Relaxed surfaces of Cd3Te2Se (Cc)

Miller indices refer to the conventional cell with roughly a = 7.9 Å, b = 13.7 Å, c = 7.9 Å, beta = 109.4°. A slab's termination, or an adsorbate's site, needn't be the most stable one. Unless it was free, the lattice is the bulk crystal's, which may come from another functional.

A (010) slab with H added as an adsorbate (12 Cd, 1 H, 4 Se and 8 Te atoms), relaxed in r2SCAN+rVV10 with the first 12 atoms held:
25
Lattice="7.8007 0 0 -2.5892 7.3657 0 0 0 25.8655" pbc="T T F"
Te 0.027 2.867 5.779
Se 2.664 6.502 5.838
Cd 7.485 0.231 6.561
Cd 2.401 4.04 6.612
Cd 1.499 7.341 8.024
Cd -1.048 3.621 8.25
Te 4.06 2.762 8.425
Te -1.144 6.445 8.355
Se 0.145 2.784 10.516
Te 2.733 6.458 10.456
Cd 0.143 0.125 10.651
Cd 2.67 3.64 10.756
Cd -1.224 3.554 12.632
Cd 4.041 0.212 12.682
Se 3.98 2.854 12.926
Te -1.114 6.387 12.853
Te 0.029 2.451 14.945
Te 2.636 6.463 15.034
Cd 2.551 3.622 15.151
Cd -2.366 6.922 15.333
Cd 5.84 4.085 16.097
Cd 3.72 0.529 16.811
Te 3.752 3.099 17.671
Se -1.096 6.83 17.737
H 1.032 0.758 18.284

A (010) slab with H added as an adsorbate (12 Cd, 1 H, 4 Se and 8 Te atoms), relaxed in r2SCAN+rVV10 with the first 12 atoms held:
25
Lattice="7.8007 0 0 -2.5892 7.3657 0 0 0 25.8655" pbc="T T F"
Te 0.027 2.867 5.779
Se 2.664 6.502 5.838
Cd 7.485 0.231 6.561
Cd 2.401 4.04 6.612
Cd 1.499 7.341 8.024
Cd -1.048 3.621 8.25
Te 4.06 2.762 8.425
Te -1.144 6.445 8.355
Se 0.145 2.784 10.516
Te 2.733 6.458 10.456
Cd 0.143 0.125 10.651
Cd 2.67 3.64 10.756
Cd -1.236 3.768 12.533
Cd 4.025 0.032 12.726
Se 4.122 2.7 12.811
Te -1.245 6.554 12.98
Te 0.264 3.183 14.937
Te 2.579 6.125 15.024
H 7.279 1.432 15.127
Cd 3.128 3.309 15.166
Cd 5.198 7.041 15.498
Cd 3.547 0.008 16.873
Cd 6.336 3.993 16.95
Te 4.029 2.635 17.692
Se -1.321 6.468 17.706

A (010) slab with H added as an adsorbate (12 Cd, 1 H, 4 Se and 8 Te atoms), relaxed in r2SCAN+rVV10 with the first 12 atoms held:
25
Lattice="7.8007 0 0 -2.5892 7.3657 0 0 0 25.8655" pbc="T T F"
Te 0.027 2.867 5.779
Se 2.664 6.502 5.838
Cd 7.485 0.231 6.561
Cd 2.401 4.04 6.612
Cd 1.499 7.341 8.024
Cd -1.048 3.621 8.25
Te 4.06 2.762 8.425
Te -1.144 6.445 8.355
Se 0.145 2.784 10.516
Te 2.733 6.458 10.456
Cd 0.143 0.125 10.651
Cd 2.67 3.64 10.756
Cd -1.235 3.649 12.59
Cd 4.041 0.139 12.715
Se 4.045 2.805 12.859
Te -1.18 6.462 12.934
Te 0.116 2.803 14.962
Cd 2.825 3.637 15.054
Cd 0.163 0.014 15.3
Te 2.659 6.507 15.349
Cd 6.256 4.088 16.758
Cd 3.302 0.476 16.96
H 3.177 5.961 16.952
Te 3.808 3.1 17.631
Se -1.432 6.546 17.579

A (010) slab (12 Cd, 4 Se and 8 Te atoms), relaxed in r2SCAN+rVV10 with the first 8 atoms held:
24
Lattice="7.8007 0 0 -2.5892 7.3657 0 0 0 25.803" pbc="T T F"
Cd 4.021 0.027 11.587
Te -1.234 6.514 11.673
Te 3.961 2.831 11.762
Cd -1.174 3.71 11.848
Cd 0.08 0.173 13.969
Se 0.071 2.827 14.017
Te 2.673 6.504 13.956
Cd 2.594 3.682 14.077
Te 3.852 2.889 6.952
Se -1.287 6.564 7.118
Cd 3.554 0.275 7.842
Cd 6.205 4.081 7.778
Cd -2.561 7.333 9.282
Cd 2.756 3.806 9.364
Se 2.7 6.486 9.431
Te 0.114 2.789 9.521
Se 4.008 2.797 16.161
Cd -1.229 3.619 16.234
Te -1.166 6.461 16.173
Cd 4.055 0.123 16.346
Cd 2.385 3.969 17.831
Cd 7.516 0.29 17.965
Te -0.035 2.93 18.678
Te 2.544 6.564 18.767

A (010) slab (12 Cd, 4 Se and 8 Te atoms), relaxed in r2SCAN+rVV10:
24
Lattice="7.8007 0 0 -2.5892 7.3657 0 0 0 25.8655" pbc="T T F"
Te 0.031 2.862 7.034
Se 2.661 6.503 7.087
Cd 7.482 0.227 7.817
Cd 2.403 4.042 7.865
Cd 1.492 7.344 9.269
Cd -1.043 3.618 9.503
Te -1.148 6.442 9.61
Te 4.063 2.764 9.675
Te 2.729 6.462 11.702
Se 0.151 2.784 11.769
Cd 0.139 0.125 11.904
Cd 2.675 3.644 12.006
Cd -1.225 3.644 13.86
Cd 4.039 0.125 13.962
Se 4.051 2.784 14.096
Te -1.171 6.462 14.163
Te 0.163 2.764 16.191
Te 2.753 6.442 16.256
Cd 2.857 3.618 16.362
Cd -2.409 7.344 16.597
Cd 3.581 0.227 18.048
Cd 6.303 4.042 18
Te 3.932 2.862 18.831
Se -1.24 6.503 18.778

A (13-3) slab (30 Cd, 10 Se and 20 Te atoms), relaxed in r2SCAN+rVV10 with the first 12 atoms held:
60
Lattice="13.525 0 0 -4.5165 12.7588 0 0 0 23.6229" pbc="T T F"
Cd 0.518 7.109 11.695
Cd 0.494 0.642 11.797
Cd 9.709 0.669 11.829
Cd 5.136 0.878 11.8
Te 2.862 5.535 11.821
Te 7.349 5.49 11.784
Se -1.629 5.55 11.838
Cd 9.701 7.043 11.825
Te -1.627 11.932 11.829
Te 2.841 11.891 11.804
Se 7.339 11.866 11.793
Cd 5.129 7.205 11.928
Te 2.883 5.385 7.036
Te -1.626 11.789 7.037
Te 2.818 11.786 7.029
Te -1.651 5.422 7.071
Se 7.34 5.343 7.192
Se 7.372 11.741 7.236
Cd 0.539 0.235 7.84
Cd 9.698 0.206 7.845
Cd 9.5 6.599 7.843
Cd 5.112 0.416 7.922
Cd 5.203 6.621 7.877
Cd 0.632 6.757 7.886
Cd 7.292 3.916 9.397
Cd 2.948 3.951 9.449
Cd -1.547 10.346 9.442
Cd 2.731 10.321 9.417
Cd 7.378 10.441 9.517
Te 0.591 2.38 9.584
Se 5.117 2.391 9.61
Te 9.647 2.368 9.574
Cd 11.878 4.122 9.557
Se 0.585 8.73 9.584
Te 9.641 8.748 9.578
Te 5.098 8.781 9.594
Te 0.601 2.352 14.049
Se 5.103 2.388 13.991
Te 0.603 8.711 14.024
Se 5.116 8.812 14.036
Te 9.631 2.384 14.058
Cd 11.895 4.085 14.107
Te 9.621 8.758 14.058
Cd 7.293 10.385 14.05
Cd 2.937 3.944 14.188
Cd 7.267 3.946 14.182
Cd 2.912 10.331 14.198
Cd -1.624 10.421 14.248
Cd 5.058 0.369 15.637
Cd 5.121 6.817 15.707
Cd 0.658 0.214 15.8
Cd 9.64 0.281 15.845
Cd 0.547 6.574 15.775
Cd 9.673 6.599 15.787
Se -1.657 5.377 16.391
Se -1.597 11.884 16.421
Te 2.907 5.398 16.588
Te 7.326 5.391 16.585
Te 7.381 11.637 16.568
Te 2.775 11.793 16.587

A (101) slab (30 Cd, 10 Se and 20 Te atoms), relaxed in r2SCAN+rVV10 with the first 12 atoms held:
60
Lattice="12.7359 0 0 0 13.5311 0 0 0 23.5975" pbc="T T F"
Cd 12.723 7.788 11.701
Cd 6.355 12.508 11.701
Te 1.605 1.145 11.794
Se 7.973 1.083 11.8
Cd 6.447 3.253 11.801
Cd 0.079 3.513 11.801
Te 7.973 5.621 11.794
Se 1.605 5.683 11.8
Te 1.594 10.104 11.797
Te 7.962 10.193 11.797
Cd 6.329 7.897 11.896
Cd 12.697 12.4 11.896
Te 8.093 10.113 7.012
Te 1.725 10.183 7.012
Te 8.084 1.132 7.057
Te 1.716 5.634 7.057
Se 1.77 1.088 7.174
Se 8.138 5.678 7.174
Cd 0.535 3.258 7.824
Cd 6.903 3.507 7.824
Cd 6.84 7.802 7.85
Cd 0.384 7.919 7.881
Cd 6.752 12.377 7.881
Cd 0.472 12.495 7.85
Cd 3.175 1.028 9.395
Cd 9.543 5.738 9.395
Cd 9.535 10.026 9.417
Cd 3.167 10.271 9.417
Cd 9.403 1.136 9.53
Cd 3.035 5.629 9.53
Te 4.748 3.366 9.553
Te 11.116 3.399 9.553
Te 4.711 7.908 9.599
Se 11.129 7.877 9.563
Se 4.761 12.419 9.563
Te 11.079 12.389 9.599
Cd 9.485 1.037 14.039
Te 4.74 3.399 14.038
Te 11.108 3.367 14.038
Cd 3.118 5.728 14.039
Se 4.722 7.875 14.021
Te 11.113 7.906 14.008
Te 4.745 12.391 14.008
Se 11.09 12.422 14.021
Cd 3.078 1.123 14.235
Cd 9.446 5.643 14.235
Cd 3.166 10.045 14.181
Cd 9.534 10.251 14.181
Cd 6.744 7.826 15.665
Cd 0.376 12.471 15.665
Cd 0.519 3.309 15.779
Cd 6.887 3.457 15.779
Cd 0.473 7.898 15.802
Cd 6.841 12.398 15.802
Se 1.639 1.073 16.423
Se 8.007 5.693 16.423
Te 8.2 1.15 16.538
Te 1.832 5.616 16.538
Te 8.092 10.068 16.582
Te 1.725 10.229 16.582

A (13-3) slab (60 Cd, 20 Se and 40 Te atoms), relaxed in r2SCAN+rVV10 with the first 48 atoms held:
120
Lattice="13.5346 0 0 -4.508 25.4996 0 0 0 25.6435" pbc="T T F"
Cd 3.521 7.756 11.463
Cd 8.034 20.505 11.463
Cd 7.918 1.241 11.597
Te -0.285 1.857 11.552
Te 7.253 3.971 11.572
Cd 9.641 5.482 11.568
Te 1.255 6.072 11.589
Te 8.783 8.169 11.596
Cd 10.967 9.937 11.565
Se 2.768 10.3 11.606
Cd 4.908 11.871 11.593
Se 10.243 12.489 11.561
Cd -1.104 13.991 11.597
Te 4.228 14.607 11.552
Te -1.768 16.72 11.572
Cd 0.62 18.232 11.568
Te 5.769 18.821 11.589
Te -0.238 20.919 11.596
Cd 1.946 22.686 11.565
Se 7.281 23.05 11.606
Cd -4.113 24.621 11.593
Se 1.222 25.238 11.561
Cd 2.073 3.377 11.695
Cd 6.586 16.127 11.695
Cd 4.271 0.314 13.716
Cd 8.785 13.064 13.716
Te 9.533 0.728 13.849
Cd 11.717 2.495 13.818
Cd 5.658 4.43 13.846
Se 10.993 5.047 13.814
Cd -0.353 6.55 13.849
Te 4.978 7.165 13.805
Te -1.018 9.279 13.825
Cd 1.37 10.791 13.821
Te 6.519 11.38 13.841
Te 0.512 13.477 13.849
Cd 2.696 15.245 13.818
Cd 10.171 17.179 13.846
Se 1.972 17.797 13.814
Cd 4.16 19.299 13.849
Te 9.492 19.915 13.805
Te 3.496 22.029 13.825
Cd 5.883 23.541 13.821
Te -2.503 24.13 13.841
Se 3.518 2.859 13.859
Cd 7.337 8.686 13.948
Se 8.032 15.609 13.859
Cd -1.685 21.436 13.948
Cd 0.032 20.08 8.074
Te 9.263 0.801 9.127
Te -1.212 9.37 9.137
Te 6.255 11.434 9.136
Te 0.233 13.547 9.124
Te 3.281 22.138 9.099
Te -2.743 24.136 9.144
Te 3.291 2.948 9.172
Se 4.791 7.236 9.221
Te 7.803 15.7 9.17
Se 1.838 17.853 9.24
Se 9.306 19.988 9.235
Se 10.827 5.09 9.257
Cd -2.058 21.456 9.461
Cd 11.209 2.605 9.836
Cd 2.192 15.324 9.821
Cd 9.732 17.536 9.848
Cd 3.796 0.329 9.898
Cd 5.222 4.771 9.864
Cd -0.828 6.743 9.889
Cd 6.699 8.829 9.906
Cd 8.308 13.097 9.918
Cd 3.697 19.556 9.907
Cd 0.857 10.987 9.975
Cd 5.373 23.754 9.98
Te 4.386 14.382 15.897
Se 8.889 8.218 16.045
Se 2.773 10.302 16.029
Te 10.304 12.535 16.044
Cd 0.721 18.514 16.046
Te 1.274 25.167 16.011
Te -0.231 1.849 16.063
Cd 2.157 3.35 16.137
Te 7.319 3.96 16.062
Cd 9.617 5.628 16.064
Te 1.277 6.056 16.09
Cd 6.548 16.159 16.072
Te -1.597 16.818 16.095
Se -0.156 21.005 16.095
Se 7.24 23.174 16.069
Cd 3.541 7.738 16.202
Cd 11.053 9.806 16.213
Cd 8.215 20.763 16.195
Cd -4.035 24.607 16.202
Cd 8.105 1.237 16.275
Cd 5.038 11.665 16.25
Cd -0.882 14.09 16.258
Te 5.238 18.685 16.408
Cd 2.161 22.453 16.36
Cd 2.452 15.321 17.602
Cd 7.013 8.803 17.745
Cd 0.954 11.207 17.676
Cd 9.768 17.38 17.729
Cd 3.811 0.456 17.765
Cd 11.282 2.581 17.807
Cd 5.27 4.605 17.8
Cd 8.25 13.255 17.76
Cd -2.055 21.629 17.762
Cd 5.282 23.842 17.826
Cd -0.673 6.873 17.87
Te 2.924 18.093 17.899
Se 7.868 15.747 18.322
Se 3.398 2.935 18.408
Se 0.606 13.699 18.396
Se 9.491 0.85 18.453
Te 10.794 5.192 18.578
Te 4.91 7.228 18.598
Te -1.045 9.518 18.607
Te 6.435 11.371 18.647
Te 9.361 19.981 18.581
Te 3.578 21.92 18.602
Te -2.653 24.186 18.615

A (010) slab (18 Cd, 6 Se and 12 Te atoms), relaxed in r2SCAN+rVV10 with the first 12 atoms held:
36
Lattice="7.8007 0 0 -2.5892 7.3657 0 0 0 32.5686" pbc="T T F"
Cd 0.08 0.173 13.969
Se 0.071 2.827 14.017
Te 2.673 6.504 13.956
Cd 2.594 3.682 14.077
Cd 6.495 3.682 16.123
Cd 3.981 0.173 16.231
Se 3.972 2.827 16.183
Te -1.227 6.504 16.245
Te 0.06 2.831 18.439
Cd 2.727 3.71 18.353
Te 2.666 6.514 18.527
Cd 0.121 0.027 18.613
Te 3.829 2.904 6.934
Se -1.321 6.587 7.114
Cd 3.52 0.298 7.844
Cd 6.172 4.104 7.78
Cd 7.784 0 9.264
Cd 2.711 3.833 9.328
Se 2.663 6.509 9.432
Te 0.075 2.816 9.528
Cd 4.007 0.033 11.616
Te -1.264 6.531 11.65
Te 3.93 2.852 11.718
Cd -1.196 3.725 11.879
Cd -1.253 3.885 20.678
Cd 3.875 0.012 20.811
Te 3.925 2.85 20.77
Se -1.253 6.537 20.821
Te 0.075 2.818 22.915
Se 2.671 6.512 22.929
Cd -2.573 7.347 23.025
Cd 2.698 3.845 23.151
Cd 3.633 0.323 24.587
Cd 6.177 4.006 24.718
Te 3.804 2.908 25.549
Te -1.366 6.641 25.453

A (13-3) slab (48 Cd, 16 Se and 32 Te atoms), relaxed in r2SCAN+rVV10 with the first 26 atoms held:
96
Lattice="13.525 0 0 -4.5165 12.7588 0 0 0 30.381" pbc="T T F"
Cd 5.129 7.205 11.928
Cd 7.283 10.3 13.948
Se 5.095 2.298 14.046
Te 0.589 8.68 14.037
Te 0.597 2.322 14.057
Te 9.654 2.363 14.081
Cd 7.259 3.832 14.05
Cd 2.948 3.859 14.081
Cd 11.9 4.068 14.053
Se 5.135 8.741 14.091
Te 9.627 8.726 14.074
Cd 2.941 10.234 14.078
Cd -1.632 10.396 14.18
Cd 5.039 0.731 16.201
Cd 0.697 0.665 16.331
Se -1.666 5.488 16.299
Te 7.362 5.513 16.309
Te 2.893 5.554 16.334
Cd 0.498 7.022 16.303
Cd 9.713 7.05 16.334
Cd 5.14 7.259 16.305
Se -1.625 11.931 16.344
Te 2.866 11.916 16.326
Te 7.353 11.87 16.29
Cd 9.65 0.827 16.433
Cd 11.803 3.922 18.453
Te 2.904 5.365 7.015
Te -1.597 11.77 7.021
Te 2.829 11.777 7.004
Te -1.638 5.407 7.05
Se 7.345 5.309 7.19
Se 7.384 11.727 7.23
Cd 0.565 0.196 7.845
Cd 9.507 6.56 7.849
Cd 9.705 0.183 7.855
Cd 5.133 0.394 7.947
Cd 5.217 6.598 7.888
Cd 0.651 6.716 7.896
Cd 2.971 3.901 9.402
Cd 7.295 3.898 9.406
Cd -1.529 10.259 9.378
Cd 2.735 10.289 9.372
Cd 11.891 4.06 9.502
Cd 7.397 10.432 9.511
Te 0.611 2.341 9.587
Te 9.647 2.338 9.593
Se 0.611 8.68 9.603
Te 9.641 8.708 9.586
Te 5.113 8.769 9.594
Se 5.135 2.352 9.652
Cd 0.535 7.071 11.744
Cd 0.52 0.627 11.826
Se -1.611 5.498 11.784
Te 2.885 5.493 11.77
Te 7.362 5.484 11.774
Se 7.356 11.85 11.784
Te -1.627 11.864 11.763
Te 2.85 11.854 11.76
Cd 9.718 0.648 11.857
Cd 5.125 0.825 11.851
Cd 9.741 7.019 11.853
Cd 7.456 3.828 18.548
Cd 2.944 10.194 18.539
Cd 7.265 10.185 18.527
Cd -1.618 10.428 18.525
Te 0.607 2.31 18.621
Te 5.111 2.256 18.599
Se 9.658 2.34 18.612
Cd 2.881 3.978 18.636
Se 5.101 8.641 18.595
Te 0.59 8.655 18.614
Te 9.662 8.706 18.613
Se -1.66 11.914 20.739
Te -1.642 5.501 20.791
Te 7.388 5.535 20.797
Se 2.866 5.572 20.773
Cd 5.044 7.131 20.838
Te 2.879 11.909 20.787
Te 7.365 11.9 20.777
Cd 9.644 0.87 20.873
Cd 0.7 0.716 20.985
Cd 5.027 0.686 20.982
Cd 0.681 7.099 21.009
Cd 9.654 7.21 21.037
Cd -1.698 9.902 22.394
Cd 11.836 3.346 22.526
Cd 7.423 3.378 22.529
Cd 2.877 3.586 22.453
Cd 7.415 9.764 22.532
Cd 2.885 9.823 22.589
Se 9.623 2.168 23.152
Se 9.675 8.688 23.195
Te 5.14 8.424 23.33
Te 0.666 2.182 23.371
Te 5.083 2.174 23.354
Te 0.539 8.59 23.373

A (101) slab (48 Cd, 16 Se and 32 Te atoms), relaxed in r2SCAN+rVV10 with the first 28 atoms held:
96
Lattice="12.7359 0 0 0 13.5311 0 0 0 30.3647" pbc="T T F"
Cd 6.329 7.897 11.896
Cd 12.697 12.4 11.896
Cd 9.537 1.023 13.957
Cd 3.169 5.743 13.957
Te 11.155 7.91 14.049
Te 4.787 12.387 14.049
Te 11.144 3.339 14.053
Te 4.776 3.427 14.053
Se 4.787 7.848 14.056
Cd 3.261 10.018 14.057
Cd 9.629 10.279 14.057
Se 11.155 12.448 14.056
Cd 3.143 1.131 14.152
Cd 9.511 5.634 14.152
Cd 6.351 7.788 16.213
Cd 12.718 12.508 16.213
Se 1.601 1.083 16.312
Te 7.969 1.145 16.305
Cd 0.075 3.253 16.312
Cd 6.443 3.513 16.312
Te 1.601 5.621 16.305
Se 7.969 5.683 16.312
Te 7.958 10.104 16.309
Te 1.59 10.193 16.309
Cd 12.693 7.897 16.408
Cd 6.325 12.4 16.408
Cd 3.164 1.023 18.469
Cd 9.532 5.743 18.469
Te 8.091 1.134 7.038
Te 1.723 5.631 7.038
Te 8.105 10.111 6.974
Te 1.737 10.185 6.974
Se 1.799 1.086 7.169
Se 8.167 5.68 7.169
Cd 0.559 3.253 7.828
Cd 6.927 3.513 7.828
Cd 6.867 7.803 7.851
Cd 0.412 7.924 7.884
Cd 6.78 12.372 7.884
Cd 0.5 12.494 7.851
Cd 3.227 1.024 9.373
Cd 9.595 5.741 9.373
Cd 9.573 10.019 9.358
Cd 3.205 10.278 9.358
Cd 9.419 1.142 9.501
Cd 3.051 5.624 9.501
Te 4.778 3.373 9.565
Te 11.146 3.393 9.565
Te 4.729 7.904 9.589
Se 11.171 7.883 9.584
Se 4.803 12.414 9.584
Te 11.097 12.392 9.589
Cd 0.021 7.81 11.744
Te 1.638 10.126 11.739
Te 8.006 10.171 11.739
Cd 6.389 12.487 11.744
Te 1.645 1.133 11.764
Se 7.989 1.086 11.77
Cd 6.472 3.268 11.825
Cd 0.104 3.497 11.825
Te 8.013 5.633 11.764
Se 1.621 5.679 11.77
Cd 9.654 10.012 18.541
Cd 3.286 10.284 18.541
Cd 9.525 1.155 18.629
Te 4.813 3.328 18.621
Te 11.181 3.438 18.621
Cd 3.157 5.611 18.629
Se 11.182 7.842 18.603
Te 4.804 7.901 18.584
Te 11.172 12.395 18.584
Se 4.814 12.455 18.603
Te 1.58 1.14 20.791
Se 7.93 1.114 20.769
Te 7.948 5.625 20.791
Se 1.562 5.652 20.769
Cd 12.7 7.803 20.834
Te 1.582 10.135 20.791
Te 7.95 10.162 20.791
Cd 6.332 12.494 20.834
Cd 6.376 3.277 21.007
Cd 0.008 3.488 21.007
Cd 6.287 7.892 21.021
Cd 12.655 12.404 21.021
Cd 9.946 1.065 22.423
Cd 3.578 5.701 22.423
Cd 3.721 10.082 22.54
Cd 10.089 10.214 22.54
Cd 3.684 1.129 22.577
Cd 10.052 5.637 22.577
Se 4.828 7.84 23.193
Se 11.196 12.457 23.193
Te 11.409 7.918 23.327
Te 5.041 12.379 23.327
Te 11.279 3.3 23.388
Te 4.911 3.465 23.388

A (33-1) slab (48 Cd, 16 Se and 32 Te atoms), relaxed in r2SCAN+rVV10 with the first 32 atoms held:
96
Lattice="7.811 0 0 -0.0234 22.0778 0 0 0 30.3568" pbc="T T F"
Cd 7.579 14.609 11.896
Cd 2.355 18.423 11.868
Te 0.981 2.698 14.034
Cd 3.652 3.564 13.956
Cd 3.48 14.747 14.017
Se 3.547 17.411 14.016
Cd 6.049 18.293 14.02
Te 6.151 21.1 14.01
Cd 1.023 21.962 13.953
Te 3.61 6.378 14.051
Te 6.239 10.061 14.055
Cd 1.062 11.068 14.122
Se 1.025 13.731 14.061
Cd 6.286 7.254 14.15
Cd 7.541 14.607 16.207
Cd 2.336 18.287 16.21
Te 4.946 2.706 16.309
Se 7.543 6.376 16.315
Cd 2.187 7.392 16.271
Se 2.254 10.056 16.271
Cd 4.756 10.937 16.274
Te 4.858 13.744 16.265
Te 7.476 17.421 16.288
Te 2.294 21.1 16.305
Cd 7.58 3.713 16.376
Cd 4.97 21.977 16.404
Cd 0.894 0.037 18.525
Se 0.961 2.701 18.525
Cd 3.463 3.582 18.528
Te 3.565 6.389 18.519
Cd 6.248 7.252 18.461
Cd 1.043 10.932 18.464
Te 4.706 2.864 7.018
Te 7.403 6.529 7.026
Te 2.297 10.093 7.018
Te 2.063 21.146 6.984
Se 7.326 17.448 7.123
Se 4.854 13.774 7.163
Cd 4.476 0.216 7.768
Cd 7.129 3.9 7.82
Cd 1.771 18.523 7.792
Cd 2.018 7.494 7.925
Cd 4.616 11.305 7.917
Cd 7.038 14.985 7.854
Cd 0.938 10.86 9.342
Cd 6.131 7.374 9.378
Cd 3.662 14.573 9.354
Cd 6.243 18.296 9.356
Cd 3.674 3.699 9.489
Se 6.21 10.045 9.55
Te 0.992 13.679 9.535
Te 3.581 17.389 9.546
Cd 1.063 21.929 9.481
Te 1.031 2.681 9.608
Se 3.653 6.378 9.607
Te 6.162 21.11 9.59
Se 4.82 2.712 11.719
Te 7.44 6.393 11.721
Cd 2.319 7.259 11.739
Te 2.264 10.077 11.743
Cd 4.951 10.927 11.725
Se 2.263 21.098 11.748
Cd 4.745 0.044 11.813
Cd 7.329 3.578 11.811
Te 4.894 13.749 11.777
Te 7.511 17.43 11.766
Te 6.167 10.072 18.559
Te 0.97 13.754 18.594
Cd 3.649 14.656 18.612
Te 3.604 17.469 18.611
Cd 6.26 18.452 18.599
Se 6.209 21.12 18.615
Te 4.955 2.659 20.739
Se 7.485 17.393 20.726
Te 2.281 21.076 20.742
Cd 7.646 3.538 20.818
Te 7.57 6.367 20.774
Te 2.334 10.083 20.812
Se 4.917 13.736 20.77
Cd 7.409 14.716 20.91
Cd 4.986 21.907 20.882
Cd 2.427 7.271 20.968
Cd 4.977 11.069 20.953
Cd 2.194 18.251 20.967
Cd 3.209 14.81 22.413
Cd 5.87 18.509 22.428
Cd 3.334 4.015 22.52
Cd 5.781 7.657 22.452
Cd 0.463 11.238 22.49
Cd 0.683 0.257 22.582
Se 3.584 6.501 23.19
Se 6.041 10.135 23.165
Te 0.933 2.896 23.322
Te 0.775 13.854 23.307
Te 3.49 17.412 23.303
Te 6.105 21.115 23.321
